Relaxed crystal structures

AlNb3(PO4)6 (R3), relaxed in r2SCAN:
{"group": "R3", "cell": {"a": 8.597, "c": 22.051}, "sites": [["Al", "3a", 0, 0, 0.0007], ["Nb", "3a", 0, 0, 0.2183], ["Nb", "3a", 0, 0, 0.4996], ["Nb", "3a", 0, 0, 0.7164], ["P", "9b", 0.0045, 0.7279, 0.1049], ["P", "9b", 0.0151, 0.2959, 0.6089], ["O", "9b", 0.0195, 0.1986, 0.2658], ["O", "9b", 0.0403, 0.8435, 0.0505], ["O", "9b", 0.033, 0.2005, 0.5523], ["O", "9b", 0.0348, 0.8294, 0.7641], ["O", "9b", 0.1652, 0.6982, 0.1161], ["O", "9b", 0.1657, 0.4683, 0.3299], ["O", "9b", 0.1646, 0.6928, 0.8302], ["O", "9b", 0.1795, 0.4729, 0.618]]}

Al3NbO4(PO4)2 (C2), relaxed in r2SCAN:
{"group": "C2", "cell": {"a": 9.109, "b": 4.946, "c": 11.263, "beta": 90.57}, "sites": [["Al", "2a", 0, 0.4665, 0], ["Nb", "2b", 0, 0.4542, 0.5], ["Al", "4c", 0.7668, 0.7704, 0.318], ["P", "4c", 0.7593, 0.7764, 0.8425], ["O", "4c", 0.8733, 0.2654, 0.0751], ["O", "4c", 0.9344, 0.6673, 0.3766], ["O", "4c", 0.2257, 0.104, 0.7323], ["O", "4c", 0.8548, 0.2426, 0.5638], ["O", "4c", 0.8976, 0.6735, 0.9048], ["O", "4c", 0.2145, 0.0687, 0.1971]]}

Al3NbO4(PO4)2 (P31), relaxed in r2SCAN:
{"group": "P3_1", "cell": {"a": 8.936, "c": 11.282}, "sites": [["Nb", "3a", 0.8203, 0.5209, 0.8353], ["P", "3a", 0.1505, 0.1723, 0.8426], ["P", "3a", 0.4971, 0.8374, 0.8243], ["Al", "3a", 0.8495, 0.5395, 0.3331], ["Al", "3a", 0.1276, 0.1676, 0.3487], ["Al", "3a", 0.4928, 0.823, 0.322], ["O", "3a", 0.8991, 0.7299, 0.9097], ["O", "3a", 0.6073, 0.4526, 0.7701], ["O", "3a", 0.9771, 0.5414, 0.7216], ["O", "3a", 0.8059, 0.3593, 0.9424], ["O", "3a", 0.1997, 0.3547, 0.8825], ["O", "3a", 0.9626, 0.0789, 0.801], ["O", "3a", 0.2654, 0.179, 0.7398], ["O", "3a", 0.1697, 0.0738, 0.948], ["O", "3a", 0.5784, 0.0167, 0.8802], ["O", "3a", 0.3299, 0.7988, 0.7615], ["O", "3a", 0.622, 0.8311, 0.734], ["O", "3a", 0.4601, 0.7046, 0.9212]]}

AlNbO4 (P3121), no spin, relaxed in r2SCAN:
{"group": "P3_121", "cell": {"a": 5.56, "c": 12.192}, "sites": [["Al", "3a", 0.473, 0, "1/3"], ["Nb", "3b", 0.4721, 0, "5/6"], ["O", "6c", 0.4218, 0.2548, 0.3952], ["O", "6c", 0.4203, 0.2673, 0.8999]]}

Al3NbO4(PO4)2 (P2/c), no spin, relaxed in r2SCAN:
{"group": "P2/c", "cell": {"a": 11.183, "b": 4.855, "c": 9.183, "beta": 90.38}, "sites": [["Nb", "2e", 0, 0.9821, 0.25], ["Al", "2f", 0.5, 0.523, 0.25], ["Al", "4g", 0.1835, 0.2831, 0.0153], ["P", "4g", 0.6555, 0.7822, 0.5082], ["O", "4g", 0.1232, 0.1965, 0.1825], ["O", "4g", 0.0667, 0.2359, 0.8919], ["O", "4g", 0.3138, 0.0894, 0.9802], ["O", "4g", 0.7742, 0.6279, 0.4885], ["O", "4g", 0.5944, 0.6893, 0.6481], ["O", "4g", 0.576, 0.7319, 0.3749]]}

Al3NbO4(PO4)2 (P2/c), relaxed in r2SCAN:
{"group": "P2/c", "cell": {"a": 11.183, "b": 4.855, "c": 9.184, "beta": 90.37}, "sites": [["Nb", "2e", 0, 0.982, 0.25], ["Al", "2f", 0.5, 0.5231, 0.25], ["Al", "4g", 0.1835, 0.2831, 0.0152], ["P", "4g", 0.6555, 0.7821, 0.5082], ["O", "4g", 0.1232, 0.1965, 0.1825], ["O", "4g", 0.0668, 0.2359, 0.8919], ["O", "4g", 0.3138, 0.0893, 0.9802], ["O", "4g", 0.7742, 0.6278, 0.4885], ["O", "4g", 0.5943, 0.6893, 0.648], ["O", "4g", 0.576, 0.7319, 0.3749]]}

AlNb(P2O7)2 (P21), relaxed in r2SCAN:
{"group": "P2_1", "cell": {"a": 8.079, "b": 8.129, "c": 8.104, "beta": 89.77}, "sites": [["Nb", "2a", -0.001, 0.0007, 0.7515], ["Al", "2a", 0.4977, 0.4973, 0.7501], ["P", "2a", 0.3985, 0.3814, 0.1316], ["P", "2a", 0.6025, 0.6143, 0.3692], ["P", "2a", 0.1196, 0.6077, 0.643], ["P", "2a", 0.8767, 0.3925, 0.8539], ["O", "2a", 0.4376, 0.2064, 0.1682], ["O", "2a", 0.4231, 0.4362, 0.9585], ["O", "2a", 0.2146, 0.4177, 0.1815], ["O", "2a", 0.5659, 0.7901, 0.3353], ["O", "2a", 0.5731, 0.5568, 0.5408], ["O", "2a", 0.787, 0.5786, 0.321], ["O", "2a", 0.5017, 0.4997, 0.2475], ["O", "2a", 0.0559, 0.7829, 0.6645], ["O", "2a", 0.101, 0.5604, 0.462], ["O", "2a", 0.2875, 0.5852, 0.7085], ["O", "2a", 0.9444, 0.2181, 0.8396], ["O", "2a", 0.9053, 0.45, 0.0305], ["O", "2a", 0.7044, 0.4063, 0.7979], ["O", "2a", 0.9909, 0.4982, 0.7383]]}

Al3NbO4(PO4)2 (P-1), relaxed in r2SCAN:
{"group": "P-1", "cell": {"a": 6.391, "b": 7.589, "c": 9.085, "alpha": 98.16, "beta": 104.91, "gamma": 101.61}, "sites": [["Nb", "2i", 0.7533, 0.688, 0.4262], ["Al", "2i", 0.4795, 0.9016, 0.198], ["Al", "2i", 0.9964, 0.3175, 0.0134], ["Al", "2i", 0.1999, 0.6199, 0.3292], ["P", "2i", 0.0122, 1.0149, 0.2414], ["P", "2i", 0.5161, 0.298, 0.1184], ["O", "2i", 0.6481, 0.4748, 0.2378], ["O", "2i", 0.2772, 0.4533, 0.4328], ["O", "2i", 0.0451, 0.7163, 0.4345], ["O", "2i", 0.1714, 0.0875, 0.407], ["O", "2i", 0.4609, 0.7653, 0.3403], ["O", "2i", 0.7856, 0.9027, 0.2533], ["O", "2i", 0.5131, 0.1367, 0.2026], ["O", "2i", 0.1296, 0.8843, 0.1614], ["O", "2i", 0.3676, 0.7408, 0.012], ["O", "2i", 0.2858, 0.3119, 0.0364], ["O", "2i", 0.9718, 0.1652, 0.1554], ["O", "2i", 0.0479, 0.5369, 0.138]]}

Al3NbO4(PO4)2 (C2221), relaxed in r2SCAN:
{"group": "C222_1", "cell": {"a": 22.611, "b": 7.425, "c": 7.346}, "sites": [["Nb", "4a", 0.0749, 0, 0], ["P", "4a", 0.4055, 0, 0], ["P", "4a", 0.7306, 0, 0], ["Al", "4b", 0, 0.3252, 0.25], ["Al", "8c", 0.3295, 0.2713, 0.2133], ["O", "8c", 0.0282, 0.1877, 0.0784], ["O", "8c", 0.1224, 0.0748, 0.8125], ["O", "8c", 0.3663, 0.1637, 0.0361], ["O", "8c", 0.444, 0.0357, 0.8329], ["O", "8c", 0.6914, 0.1179, 0.1194], ["O", "8c", 0.7686, 0.1193, 0.878]]}
